Relaxed structures: Pca21 Bi2MoO6(100) on Fd-3m Ge(110)

1 cell of Bi2MoO6(100) on 4 of Ge(110), with [001] along [001]; the film is strained by +3.4% and −1.1% in the plane and +0.5% along its normal. The learned potential PET-MAD placed the film on the substrate, for up to three pairs of terminations. DFT then relaxed up to 6 Å on each side of the interface, with the rest of the substrate held and the rest of the film rigid, and the same atoms of each slab alone.

The interface (28 Bi, 88 Ge, 8 H, 14 Mo and 84 O atoms), relaxed in r2SCAN+rVV10:
222
Lattice="0 5.658 0 -16.0032 0 0 0 0 56" pbc="T T F"
H -15.992 1.942 7.07
H -11.992 1.942 7.07
H -7.991 1.942 7.07
H -3.99 1.942 7.07
H -14.002 5.136 7.066
H -10.001 5.136 7.066
H -6 5.136 7.066
H -1.999 5.136 7.066
Ge -15.999 2.852 8.312
Ge -11.999 2.852 8.312
Ge -7.998 2.852 8.312
Ge -3.997 2.852 8.312
Ge -13.999 4.229 8.312
Ge -9.998 4.229 8.312
Ge -5.997 4.229 8.312
Ge -1.997 4.229 8.312
Ge -13.999 0.001 10.283
Ge -9.998 0.001 10.283
Ge -5.998 0.001 10.283
Ge -1.997 0.001 10.283
Ge -15.999 1.418 10.283
Ge -11.998 1.418 10.283
Ge -7.998 1.418 10.283
Ge -3.997 1.418 10.283
Ge -16.001 2.829 12.286
Ge -12.001 2.829 12.286
Ge -8 2.829 12.286
Ge -3.999 2.829 12.286
Ge -14 4.246 12.285
Ge -9.999 4.246 12.285
Ge -5.999 4.246 12.285
Ge -1.998 4.246 12.285
Ge -14.003 0 14.286
Ge -10.002 0 14.286
Ge -6.001 0 14.286
Ge -2 0 14.286
Ge -12.002 1.415 14.286
Ge -8.002 1.415 14.286
Ge -4.001 1.415 14.286
Ge 0 1.415 14.286
Ge -12.002 2.829 16.287
Ge -8.002 2.829 16.287
Ge -4.001 2.829 16.287
Ge 0 2.829 16.287
Ge -14.003 4.244 16.287
Ge -10.002 4.244 16.287
Ge -6.001 4.244 16.287
Ge -2 4.244 16.287
Ge -14.003 0 18.287
Ge -10.002 0 18.287
Ge -6.001 0 18.287
Ge -2 0 18.287
Ge -12.002 1.415 18.287
Ge -8.002 1.415 18.287
Ge -4.001 1.415 18.287
Ge 0 1.415 18.287
Ge -12.002 2.829 20.287
Ge -8.002 2.829 20.287
Ge -4.001 2.829 20.287
Ge 0 2.829 20.287
Ge -14.003 4.244 20.287
Ge -10.002 4.244 20.287
Ge -6.001 4.244 20.287
Ge -2 4.244 20.287
Ge -14.003 0 22.288
Ge -10.002 0 22.288
Ge -6.001 0 22.288
Ge -2 0 22.288
Ge -12.002 1.415 22.288
Ge -8.002 1.415 22.288
Ge -4.001 1.415 22.288
Ge 0 1.415 22.288
Ge -0.028 2.855 24.246
Ge -14.008 4.211 24.236
Ge -11.99 2.842 24.284
Ge -7.991 2.814 24.312
Ge -4.043 2.824 24.309
Ge -9.982 4.25 24.299
Ge -2.045 4.238 24.289
Ge -6.019 4.277 24.332
Ge -14.014 0.001 26.18
Ge -2.042 0.053 26.249
Ge -12.032 1.386 26.249
Ge -0.025 1.376 26.176
Ge -10.009 0.024 26.302
Ge -4.056 1.439 26.338
Ge -7.991 1.431 26.352
Ge -6.011 5.618 26.41
Ge -0.119 2.921 28.035
Ge -14.007 4.117 28.056
Ge -7.932 3.037 28.25
Ge -3.973 3.007 28.244
Ge -10.214 4.119 28.181
Ge -2.036 4.469 28.336
Ge -12.05 2.546 28.399
Ge -5.963 4.505 28.632
O -15.926 1.901 29.621
O -14.403 5.202 29.554
O -10.92 5.018 29.659
O -7.856 2.095 29.832
O -3.314 2.187 29.801
Mo -15.021 0.773 30.753
Bi -9.745 0.684 30.944
O -8.674 4.474 30.938
Bi -1.917 3.52 31.091
Bi -12.285 3.703 31.138
Bi -4.52 0.891 31.185
O -5.459 3.056 31.349
Mo -7.27 3.337 31.281
O -13.432 1.173 31.45
O -0.074 5.457 31.763
O -15.555 2.431 32.205
O -3.135 4.949 32.239
O -7.805 1.959 32.385
O -3.099 2.084 32.423
O -11.164 2.393 32.448
O -11.05 5.166 32.38
O -6.963 4.734 32.765
O -13.676 4.249 33.168
O -5.372 1.158 33.34
Bi -12.323 0.737 33.684
Bi -4.521 3.212 33.699
Mo -15.18 3.367 33.68
Mo -7.187 0.549 33.804
Bi -1.962 0.467 33.881
Bi -9.893 3.578 33.934
O -0.867 3.915 34.039
O -9.006 0.596 34.093
O -14.722 2.089 34.816
O -6.913 2.437 34.986
O -3.196 2.074 35.104
O -11.24 4.938 35.086
O -11.12 2.146 35.167
O -3.163 4.89 35.177
O -6.834 5.358 35.342
O -14.859 4.884 35.465
O -0.865 1.001 36.14
O -8.89 3.929 36.168
Bi -9.897 0.483 36.408
Bi -1.891 3.25 36.4
Mo -7.151 3.379 36.482
Mo -15.131 0.561 36.576
Bi -12.382 3.289 36.642
Bi -4.374 0.403 36.653
O -13.388 1.119 36.845
O -5.429 3.856 36.936
O -7.494 2.078 37.619
O -15.425 2.567 37.689
O -3.115 2.049 37.832
O -11.115 4.952 37.838
O -11.111 2.122 37.965
O -3.111 4.876 37.969
O -15.426 5.396 38.117
O -7.489 4.904 38.19
O -5.422 1.021 38.87
O -13.382 3.942 38.961
Bi -12.385 0.461 39.161
Bi -4.377 3.228 39.154
Mo -15.126 3.391 39.229
Mo -7.148 0.55 39.323
Bi -1.884 0.414 39.41
Bi -9.893 3.31 39.395
O -8.887 1.103 39.634
O -0.859 3.841 39.666
O -14.857 2.056 40.341
O -6.837 2.527 40.464
O -3.156 2.033 40.588
O -11.169 4.942 40.59
O -11.168 2.116 40.714
O -3.156 4.862 40.721
O -6.834 5.358 40.843
O -14.859 4.884 40.966
O -0.865 1.001 41.641
O -8.89 3.929 41.669
Bi -9.897 0.483 41.91
Bi -1.891 3.25 41.901
Mo -7.151 3.379 41.983
Mo -15.131 0.561 42.077
Bi -12.382 3.289 42.144
Bi -4.374 0.403 42.154
O -13.388 1.119 42.347
O -5.429 3.856 42.437
O -7.494 2.078 43.12
O -15.425 2.567 43.191
O -3.115 2.049 43.334
O -11.115 4.952 43.34
O -11.113 2.126 43.487
O -3.104 4.889 43.491
O -15.428 5.401 43.612
O -7.513 4.949 43.677
O -5.386 1.013 44.282
O -13.337 3.891 44.295
Bi -4.429 3.17 44.64
Bi -12.468 0.358 44.669
Mo -15.105 3.436 44.71
Mo -7.097 0.562 44.831
Bi -1.969 0.442 44.93
Bi -10.013 3.343 44.913
O -0.833 3.946 45.243
O -8.812 1.162 45.282
O -14.853 2.141 45.83
O -6.6 2.492 45.962
O -11.191 4.927 46.14
O -3.183 2.042 46.165
O -14.484 4.99 46.216
O -11.239 2.067 46.279
O -3.236 4.831 46.252
O -6.691 5.3 46.257
Bi -9.857 0.524 47.325
O -0.835 0.696 47.323
Bi -1.871 3.319 47.309
O -8.858 3.721 47.372
Mo -7.197 3.077 47.542
Mo -15.15 0.187 47.631
Bi -12.32 2.752 48.039
Bi -4.418 5.497 47.978
O -13.988 1.419 48.28
O -7.388 1.63 48.445
O -5.953 4.033 48.441
O -3.18 4.1 48.802
O -15.272 4.612 48.81
O -11.177 1.284 48.851

The strained slab of Pca21 Bi2MoO6(100) alone (28 Bi, 14 Mo and 84 O atoms), relaxed in r2SCAN+rVV10:
126
Lattice="0 5.658 0 -16.0032 0 0 0 0 33.6" pbc="T T F"
O -11.207 4.055 7.247
O -3.207 1.28 7.26
O -7.078 1.773 7.27
O -14.986 4.437 7.621
O -0.429 1.173 7.657
O -8.386 4.229 7.804
Bi -10.075 5.537 8.024
Bi -1.958 2.649 8.077
Mo -7.199 3.008 8.441
Mo -15.158 0.227 8.525
O -13.484 0.852 8.66
O -5.509 3.521 8.73
Bi -4.488 0.446 8.756
Bi -12.521 3.297 8.774
O -3.084 1.967 9.827
O -15.606 2.471 9.804
O -11.108 4.859 9.814
O -11.16 2.059 9.926
O -7.833 2.149 9.871
O -3.153 4.846 9.887
O -15.722 5.314 10.124
O -7.496 4.951 10.239
O -5.498 1.093 10.805
O -13.525 3.981 10.841
Bi -12.335 0.475 11.182
Bi -4.356 3.238 11.151
Mo -15.254 3.375 11.25
Bi -1.921 0.321 11.422
Mo -7.231 0.581 11.358
Bi -9.885 3.174 11.396
O -8.986 1.054 11.788
O -0.975 3.814 11.764
O -14.866 2.086 12.392
O -6.862 2.514 12.502
O -3.223 2.04 12.595
O -11.213 4.931 12.592
O -11.257 2.075 12.706
O -3.261 4.822 12.71
O -6.888 5.353 12.864
O -14.913 4.879 12.986
O -0.919 0.997 13.661
O -8.944 3.925 13.69
Bi -9.951 0.478 13.93
Bi -1.944 3.245 13.922
Mo -7.205 3.374 14.003
Mo -15.185 0.556 14.097
Bi -4.427 0.399 14.174
Bi -12.436 3.285 14.164
O -13.441 1.114 14.367
O -5.482 3.851 14.457
O -7.547 2.073 15.141
O -15.479 2.562 15.211
O -3.169 2.044 15.354
O -11.168 4.947 15.36
O -11.164 2.117 15.487
O -3.164 4.871 15.491
O -15.48 5.391 15.639
O -7.542 4.899 15.711
O -5.475 1.016 16.392
O -13.435 3.938 16.483
Bi -12.438 0.456 16.683
Bi -4.431 3.224 16.675
Mo -7.201 0.546 16.845
Mo -15.18 3.386 16.751
Bi -1.937 0.409 16.931
Bi -9.947 3.305 16.917
O -8.94 1.099 17.155
O -0.912 3.837 17.188
O -14.91 2.051 17.863
O -6.89 2.522 17.986
O -3.21 2.029 18.109
O -11.222 4.938 18.111
O -11.222 2.111 18.235
O -3.21 4.858 18.243
O -6.888 5.353 18.365
O -14.913 4.879 18.488
O -0.919 0.997 19.163
O -8.944 3.925 19.191
Bi -9.951 0.478 19.431
Bi -1.944 3.245 19.423
Mo -7.205 3.374 19.505
Mo -15.185 0.556 19.599
Bi -4.427 0.399 19.675
Bi -12.436 3.285 19.665
O -13.441 1.114 19.868
O -5.482 3.851 19.959
O -7.547 2.073 20.642
O -15.479 2.562 20.712
O -3.169 2.044 20.855
O -11.168 4.947 20.861
O -11.167 2.122 21.009
O -3.158 4.884 21.013
O -15.481 5.396 21.134
O -7.567 4.944 21.199
O -5.44 1.009 21.803
O -13.39 3.886 21.817
Bi -12.521 0.353 22.191
Bi -4.483 3.165 22.162
Mo -15.159 3.431 22.232
Mo -7.151 0.557 22.352
Bi -10.067 3.338 22.434
Bi -2.022 0.437 22.452
O -8.865 1.157 22.804
O -0.887 3.942 22.765
O -14.907 2.136 23.352
O -6.654 2.487 23.483
O -3.236 2.037 23.687
O -11.245 4.922 23.661
O -14.537 4.985 23.737
O -11.292 2.063 23.801
O -3.29 4.826 23.774
O -6.744 5.296 23.778
Bi -9.911 0.52 24.846
O -0.889 0.691 24.845
Bi -1.925 3.314 24.831
O -8.911 3.716 24.894
Mo -7.25 3.072 25.064
Mo -15.204 0.182 25.153
Bi -4.472 5.492 25.5
Bi -12.374 2.747 25.56
O -14.042 1.415 25.802
O -7.442 1.625 25.967
O -6.006 4.028 25.962
O -3.234 4.095 26.323
O -15.325 4.607 26.331
O -11.23 1.279 26.372

The interface (28 Bi, 88 Ge, 8 H, 14 Mo and 84 O atoms), relaxed in r2SCAN+rVV10:
222
Lattice="0 5.658 0 -16.0032 0 0 0 0 56" pbc="T T F"
H -15.992 1.942 7.077
H -11.992 1.942 7.077
H -7.991 1.942 7.077
H -3.99 1.942 7.077
H -14.002 5.136 7.074
H -10.001 5.136 7.074
H -6 5.136 7.074
H -1.999 5.136 7.074
Ge -15.999 2.852 8.319
Ge -11.999 2.852 8.319
Ge -7.998 2.852 8.319
Ge -3.997 2.852 8.319
Ge -13.999 4.229 8.319
Ge -9.998 4.229 8.319
Ge -5.997 4.229 8.319
Ge -1.997 4.229 8.319
Ge -13.999 0.001 10.291
Ge -9.998 0.001 10.291
Ge -5.998 0.001 10.291
Ge -1.997 0.001 10.291
Ge -15.999 1.418 10.29
Ge -11.998 1.418 10.29
Ge -7.998 1.418 10.29
Ge -3.997 1.418 10.29
Ge -16.001 2.829 12.293
Ge -12.001 2.829 12.293
Ge -8 2.829 12.293
Ge -3.999 2.829 12.293
Ge -14 4.246 12.293
Ge -9.999 4.246 12.293
Ge -5.999 4.246 12.293
Ge -1.998 4.246 12.293
Ge -14.003 0 14.294
Ge -10.002 0 14.294
Ge -6.001 0 14.294
Ge -2 0 14.294
Ge -12.002 1.415 14.294
Ge -8.002 1.415 14.294
Ge -4.001 1.415 14.294
Ge 0 1.415 14.294
Ge -12.002 2.829 16.294
Ge -8.002 2.829 16.294
Ge -4.001 2.829 16.294
Ge 0 2.829 16.294
Ge -14.003 4.244 16.294
Ge -10.002 4.244 16.294
Ge -6.001 4.244 16.294
Ge -2 4.244 16.294
Ge -14.003 0 18.294
Ge -10.002 0 18.294
Ge -6.001 0 18.294
Ge -2 0 18.294
Ge -12.002 1.415 18.294
Ge -8.002 1.415 18.294
Ge -4.001 1.415 18.294
Ge 0 1.415 18.294
Ge -12.002 2.829 20.295
Ge -8.002 2.829 20.295
Ge -4.001 2.829 20.295
Ge 0 2.829 20.295
Ge -14.003 4.244 20.295
Ge -10.002 4.244 20.295
Ge -6.001 4.244 20.295
Ge -2 4.244 20.295
Ge -14.003 0 22.295
Ge -10.002 0 22.295
Ge -6.001 0 22.295
Ge -2 0 22.295
Ge -12.002 1.415 22.295
Ge -8.002 1.415 22.295
Ge -4.001 1.415 22.295
Ge 0 1.415 22.295
Ge -15.98 2.833 24.294
Ge -12.034 2.812 24.312
Ge -8.02 2.832 24.29
Ge -3.997 2.853 24.266
Ge -10.035 4.226 24.305
Ge -6.008 4.228 24.268
Ge -1.98 4.248 24.292
Ge -14.008 4.269 24.318
Ge -8.026 1.343 26.238
Ge -4.009 1.411 26.23
Ge -10.049 0.003 26.294
Ge -1.975 0.061 26.254
Ge -15.966 1.441 26.306
Ge -12.066 1.39 26.313
Ge -6 5.642 26.256
Ge -14.023 5.586 26.394
Ge -8.169 2.827 28.151
Ge -12.033 2.924 28.219
Ge -3.86 2.895 28.17
Ge -15.95 3.004 28.224
Ge -6.111 4.154 28.202
Ge -2.002 4.451 28.318
Ge -10.087 4.373 28.368
Ge -13.975 4.463 28.608
O -6.61 5.297 29.551
O -3.599 1.916 29.683
O -15.914 1.958 29.781
O -11.498 2.022 29.764
O -8.138 1.954 29.823
Bi -2.024 0.41 30.663
Mo -7.333 0.67 30.93
Bi -12.752 0.792 31.131
Bi -10.103 3.369 31.113
O -1.058 4.045 31.063
Bi -4.659 3.201 31.223
O -13.67 2.926 31.281
Mo -15.516 3.132 31.283
O -5.671 1.082 31.531
O -8.324 5.101 31.727
O -3.432 4.939 32.068
O -11.373 4.806 32.218
O -11.341 1.931 32.422
O -15.92 1.895 32.499
O -7.845 1.943 32.538
O -15.11 4.719 32.45
O -3.462 2.101 32.563
O -5.905 3.839 33.065
O -13.598 1.023 33.459
Bi -4.569 0.37 33.569
Bi -12.71 3.13 33.687
Mo -15.322 0.302 33.801
Bi -10.198 0.324 33.828
Mo -7.468 3.211 33.799
Bi -2.08 3.136 33.948
O -9.202 3.727 34.003
O -1.11 0.477 34.147
O -7.098 5.054 34.945
O -3.41 4.62 34.962
O -15 4.652 35.004
O -11.449 1.931 35.072
O -11.427 4.749 35.129
O -3.343 1.81 35.178
O -7.089 2.297 35.293
O -15.114 1.823 35.416
O -9.145 0.868 36.119
O -1.12 3.598 36.091
Bi -2.145 0.188 36.351
Mo -7.406 0.318 36.433
Bi -10.152 3.079 36.359
Mo -15.386 3.158 36.527
Bi -12.637 0.228 36.593
Bi -4.629 3 36.604
O -13.643 3.715 36.797
O -5.684 0.794 36.887
O -7.748 4.674 37.57
O -15.68 5.163 37.64
O -11.37 1.89 37.789
O -3.37 4.645 37.784
O -3.366 1.814 37.92
O -11.366 4.719 37.916
O -7.744 1.843 38.141
O -15.681 2.335 38.069
O -5.677 3.617 38.822
O -13.636 0.881 38.912
Bi -4.632 0.167 39.105
Bi -12.64 3.057 39.112
Mo -15.381 0.329 39.18
Bi -10.148 0.248 39.346
Mo -7.403 3.147 39.274
Bi -2.139 3.01 39.361
O -1.113 0.78 39.617
O -9.142 3.7 39.585
O -15.111 4.652 40.292
O -7.092 5.123 40.415
O -11.424 1.881 40.541
O -3.411 4.63 40.539
O -3.411 1.801 40.672
O -11.423 4.713 40.665
O -7.089 2.297 40.794
O -15.114 1.823 40.917
O -9.145 0.868 41.621
O -1.12 3.598 41.592
Bi -2.145 0.188 41.852
Mo -7.406 0.318 41.934
Bi -10.152 3.079 41.861
Mo -15.386 3.158 42.028
Bi -12.637 0.228 42.095
Bi -4.629 3 42.105
O -13.643 3.715 42.298
O -5.684 0.794 42.388
O -7.748 4.674 43.071
O -15.68 5.163 43.142
O -11.37 1.89 43.291
O -3.37 4.645 43.285
O -3.353 1.781 43.447
O -11.376 4.736 43.443
O -7.778 1.899 43.526
O -15.721 2.327 43.56
O -13.597 0.886 44.246
O -5.661 3.556 44.311
Bi -4.675 0.118 44.56
Mo -15.338 0.344 44.673
Bi -12.681 2.96 44.66
Mo -7.446 3.176 44.697
Bi -10.245 0.265 44.846
Bi -2.135 2.788 44.957
O -9.168 3.777 45.06
O -1.036 0.795 45.286
O -14.947 4.691 45.724
O -6.945 5.09 45.911
O -3.51 4.554 46.044
O -11.365 1.872 46.105
O -14.751 1.942 46.243
O -7.271 2.232 46.159
O -3.5 1.75 46.341
O -11.426 4.68 46.25
Bi -9.928 3.039 47.236
O -0.989 3.688 47.184
Bi -4.897 3.086 47.337
Mo -7.356 0.133 47.529
O -9.079 0.728 47.557
Mo -15.353 2.956 47.564
Bi -2.388 5.369 47.654
Bi -12.295 5.294 48.092
O -5.973 1.057 48.177
O -14.075 4.058 48.208
O -7.416 4.362 48.491
O -3.549 3.983 48.685
O -15.684 1.85 48.811
O -11.257 3.692 48.786

The strained slab of Pca21 Bi2MoO6(100) alone (28 Bi, 14 Mo and 84 O atoms), relaxed in r2SCAN+rVV10:
126
Lattice="0 5.658 0 -16.0032 0 0 0 0 33.6" pbc="T T F"
O -11.612 0.801 7.247
O -7.184 4.681 7.215
O -3.293 1.064 7.361
O -15.475 1.512 7.531
O -8.805 1.211 7.826
Bi -10.598 2.424 7.914
O -0.939 3.842 7.908
Bi -4.434 2.488 8.347
O -13.779 3.553 8.358
Mo -7.51 0.125 8.462
Mo -15.495 2.946 8.479
Bi -1.936 0.211 8.716
Bi -12.932 0.151 8.798
O -5.867 0.864 8.819
O -3.328 4.542 9.72
O -11.421 1.817 9.778
O -8.082 4.749 9.785
O -15.524 5.069 9.832
O -11.481 4.645 9.89
O -3.352 1.7 9.995
O -15.806 2.266 10.12
O -7.919 1.819 10.29
O -5.806 3.585 10.714
O -13.655 0.896 11.028
Bi -4.698 5.575 11.079
Bi -12.601 3.046 11.193
Bi -10.175 0.097 11.345
Mo -15.39 0.31 11.325
Mo -7.499 3.129 11.338
Bi -2.17 2.916 11.464
O -1.185 0.689 11.649
O -9.226 3.699 11.785
O -15.11 4.659 12.468
O -7.077 5.082 12.495
O -11.454 1.873 12.579
O -3.474 4.562 12.575
O -11.513 4.656 12.697
O -3.455 1.745 12.756
O -7.135 2.269 12.853
O -15.16 1.795 12.976
O -9.191 0.84 13.679
O -1.167 3.57 13.651
Bi -2.192 0.161 13.911
Bi -10.199 3.051 13.919
Mo -7.452 0.29 13.993
Mo -15.432 3.13 14.087
Bi -12.684 0.2 14.153
Bi -4.675 2.972 14.164
O -5.73 0.766 14.447
O -13.689 3.688 14.357
O -7.795 4.646 15.13
O -15.726 5.135 15.2
O -11.416 1.863 15.35
O -3.417 4.618 15.344
O -3.412 1.787 15.48
O -11.412 4.691 15.477
O -15.727 2.307 15.629
O -7.79 1.815 15.701
O -5.723 3.59 16.382
O -13.683 0.853 16.473
Bi -4.678 0.139 16.665
Mo -15.428 0.301 16.741
Bi -12.686 3.03 16.673
Mo -7.449 3.119 16.834
Bi -10.194 0.221 16.906
Bi -2.185 2.982 16.921
O -9.188 3.672 17.145
O -1.16 0.752 17.177
O -15.158 4.625 17.852
O -7.138 5.095 17.975
O -11.47 1.853 18.101
O -3.458 4.602 18.099
O -3.458 1.773 18.232
O -11.47 4.685 18.225
O -7.135 2.269 18.355
O -15.16 1.795 18.477
O -9.191 0.84 19.181
O -1.167 3.57 19.152
Bi -2.192 0.161 19.413
Bi -10.199 3.051 19.421
Mo -7.452 0.29 19.494
Mo -15.432 3.13 19.588
Bi -12.684 0.2 19.655
Bi -4.675 2.972 19.665
O -5.73 0.766 19.948
O -13.689 3.688 19.858
O -7.795 4.646 20.632
O -15.726 5.135 20.702
O -3.417 4.618 20.845
O -11.416 1.863 20.851
O -3.399 1.753 21.007
O -11.422 4.708 21.004
O -7.824 1.871 21.086
O -15.767 2.3 21.12
O -13.643 0.858 21.806
O -5.707 3.528 21.872
Bi -4.721 0.09 22.12
Mo -15.385 0.317 22.233
Bi -12.727 2.932 22.221
Mo -7.492 3.148 22.257
Bi -10.291 0.237 22.406
Bi -2.182 2.76 22.517
O -9.214 3.749 22.62
O -1.083 0.768 22.846
O -14.993 4.663 23.284
O -6.991 5.062 23.471
O -3.556 4.526 23.604
O -11.411 1.845 23.666
O -7.317 2.204 23.719
O -14.798 1.914 23.803
O -11.472 4.653 23.81
O -3.546 1.722 23.901
O -1.035 3.66 24.744
Bi -9.974 3.011 24.797
Bi -4.943 3.059 24.897
Mo -7.402 0.105 25.089
O -9.125 0.7 25.117
Mo -15.4 2.928 25.124
Bi -2.434 5.341 25.215
O -6.019 1.029 25.737
Bi -12.341 5.266 25.652
O -14.121 4.03 25.768
O -7.462 4.334 26.051
O -3.596 3.956 26.246
O -11.303 3.664 26.346
O -15.731 1.822 26.371

The interface (28 Bi, 88 Ge, 8 H, 14 Mo and 84 O atoms), relaxed in r2SCAN+rVV10:
222
Lattice="0 5.658 0 -16.0032 0 0 0 0 57.6" pbc="T T F"
H -15.992 1.942 7.071
H -11.992 1.942 7.071
H -7.991 1.942 7.071
H -3.99 1.942 7.071
H -14.002 5.136 7.067
H -10.001 5.136 7.067
H -6 5.136 7.067
H -1.999 5.136 7.067
Ge -15.999 2.852 8.313
Ge -11.999 2.852 8.313
Ge -7.998 2.852 8.313
Ge -3.997 2.852 8.313
Ge -13.999 4.229 8.313
Ge -9.998 4.229 8.313
Ge -5.997 4.229 8.313
Ge -1.997 4.229 8.313
Ge -13.999 0.001 10.284
Ge -9.998 0.001 10.284
Ge -5.998 0.001 10.284
Ge -1.997 0.001 10.284
Ge -15.999 1.418 10.284
Ge -11.998 1.418 10.284
Ge -7.998 1.418 10.284
Ge -3.997 1.418 10.284
Ge -16.001 2.829 12.287
Ge -12.001 2.829 12.287
Ge -8 2.829 12.287
Ge -3.999 2.829 12.287
Ge -14 4.246 12.286
Ge -9.999 4.246 12.286
Ge -5.999 4.246 12.286
Ge -1.998 4.246 12.286
Ge -14.003 0 14.287
Ge -10.002 0 14.287
Ge -6.001 0 14.287
Ge -2 0 14.287
Ge -12.002 1.415 14.287
Ge -8.002 1.415 14.287
Ge -4.001 1.415 14.287
Ge 0 1.415 14.287
Ge -12.002 2.829 16.288
Ge -8.002 2.829 16.288
Ge -4.001 2.829 16.288
Ge 0 2.829 16.288
Ge -14.003 4.244 16.288
Ge -10.002 4.244 16.288
Ge -6.001 4.244 16.288
Ge -2 4.244 16.288
Ge -14.003 0 18.288
Ge -10.002 0 18.288
Ge -6.001 0 18.288
Ge -2 0 18.288
Ge -12.002 1.415 18.288
Ge -8.002 1.415 18.288
Ge -4.001 1.415 18.288
Ge 0 1.415 18.288
Ge -12.002 2.829 20.288
Ge -8.002 2.829 20.288
Ge -4.001 2.829 20.288
Ge 0 2.829 20.288
Ge -14.003 4.244 20.288
Ge -10.002 4.244 20.288
Ge -6.001 4.244 20.288
Ge -2 4.244 20.288
Ge -14.003 0 22.289
Ge -10.002 0 22.289
Ge -6.001 0 22.289
Ge -2 0 22.289
Ge -12.002 1.415 22.289
Ge -8.002 1.415 22.289
Ge -4.001 1.415 22.289
Ge 0 1.415 22.289
Ge -5.995 4.178 24.21
Ge -15.988 2.782 24.338
Ge -12.019 2.789 24.329
Ge -8.053 2.85 24.272
Ge -3.942 2.845 24.279
Ge -14.004 4.225 24.294
Ge -10.051 4.264 24.313
Ge -1.951 4.262 24.311
Ge -5.985 0.079 26.056
Ge -8.03 1.375 26.229
Ge -3.957 1.391 26.257
Ge -15.951 1.427 26.41
Ge -12.06 1.457 26.406
Ge -13.995 5.591 26.353
Ge -10.07 5.648 26.359
Ge -1.94 5.616 26.372
Ge -13.981 3.713 27.959
Ge -5.999 4.375 28.016
Ge -8.086 3.012 28.06
Ge -3.925 2.967 28.161
Ge -10.243 4.201 28.36
Ge -1.73 4.176 28.381
Ge -15.953 2.443 28.721
Ge -12.011 2.452 28.738
O -6.082 0.142 29.229
O -7.747 2.184 29.746
O -4.332 2.086 29.81
Mo -6.075 1.626 30.315
Bi -8.884 4.789 30.728
Bi -3.112 4.912 30.683
O -6.024 3.465 31.457
O -10.156 0.384 31.849
O -1.873 0.539 31.792
O -6.236 0.828 31.827
O -9.963 3.32 31.799
O -2.089 3.458 31.839
O -14.252 0.155 32.209
O -12.66 2.448 32.426
Bi -11.411 4.402 33.019
O -4.345 5.112 33.011
Bi -3.053 1.814 33.082
Mo -5.956 4.335 33.063
Mo -14.043 1.589 33.156
Bi -9.029 1.668 33.216
Bi -0.743 4.589 33.212
O -15.694 2.303 33.262
O -7.665 4.835 33.38
O -5.681 3.013 34.173
O -10.215 3.19 34.447
O -13.732 3.727 34.433
O -1.98 0.523 34.474
O -10.18 0.353 34.556
O -2.011 3.288 34.561
O -13.612 0.908 34.775
O -5.83 0.303 34.972
O -7.777 2.222 35.541
O -15.787 5.167 35.568
Bi -8.857 4.366 35.782
Bi -0.742 1.608 35.875
Mo -14.056 4.584 35.906
Mo -6.051 1.711 35.971
Bi -3.284 4.402 36.044
Bi -11.369 1.505 36.086
O -4.275 2.298 36.261
O -12.319 5.035 36.352
O -14.384 3.257 37.035
O -6.313 3.746 37.105
O -10.006 3.228 37.248
O -2.002 0.473 37.254
O -10.001 0.397 37.385
O -1.998 3.301 37.381
O -6.314 0.917 37.533
O -14.379 0.425 37.605
O -12.312 2.2 38.286
O -4.269 5.122 38.377
Bi -3.272 1.64 38.577
Bi -11.268 4.408 38.569
Mo -6.014 4.57 38.645
Mo -14.038 1.73 38.739
Bi -8.774 1.593 38.825
Bi -0.78 4.489 38.811
O -15.777 2.283 39.05
O -7.749 5.021 39.082
O -5.744 3.235 39.757
O -13.727 3.706 39.88
O -2.056 0.464 40.005
O -10.047 3.213 40.004
O -10.047 0.384 40.137
O -2.056 3.295 40.129
O -13.725 0.879 40.259
O -5.746 0.405 40.382
O -7.756 2.18 41.057
O -15.781 5.109 41.085
Bi -0.785 1.662 41.325
Bi -8.781 4.429 41.317
Mo -14.042 4.559 41.399
Mo -6.018 1.74 41.493
Bi -11.264 1.583 41.57
Bi -3.27 4.469 41.559
O -4.275 2.298 41.762
O -12.319 5.035 41.853
O -14.384 3.257 42.536
O -6.313 3.746 42.606
O -10.006 3.228 42.75
O -2.002 0.473 42.755
O -10.001 0.397 42.886
O -1.998 3.301 42.882
O -6.314 0.917 43.034
O -14.379 0.425 43.107
O -12.312 2.2 43.787
O -4.269 5.122 43.878
Bi -3.272 1.64 44.078
Bi -11.268 4.408 44.071
Mo -6.014 4.57 44.146
Mo -14.017 1.741 44.247
Bi -8.917 1.645 44.325
Bi -0.745 4.463 44.309
O -15.747 2.338 44.642
O -7.699 5.025 44.638
O -5.6 3.279 45.315
O -13.559 3.747 45.315
O -2.028 0.478 45.533
O -10.179 3.189 45.551
O -10.175 0.42 45.696
O -13.639 0.887 45.716
O -2.016 3.323 45.653
O -5.661 0.508 45.901
O -7.761 2.302 46.266
O -15.678 5.147 46.739
Bi -0.762 1.74 46.886
Mo -6.155 1.833 46.918
Bi -8.864 4.339 46.93
Mo -14.019 4.42 46.91
Bi -3.139 4.585 47.094
Bi -11.249 1.436 47.252
O -4.491 2.295 47.671
O -12.608 5.198 47.696
O -14.305 2.998 47.85
O -6.667 3.749 48.038
O -2.101 0.518 48.233
O -6.89 0.959 48.346
O -9.649 2.82 48.265
O -2.04 3.231 48.359
O -9.884 0.2 48.52
Bi -3.283 1.823 49.384
O -4.555 5.337 49.39
Bi -8.623 1.471 49.583
Mo -6.075 4.405 49.617
O -5.642 2.977 50.495
O -7.416 5.15 50.491
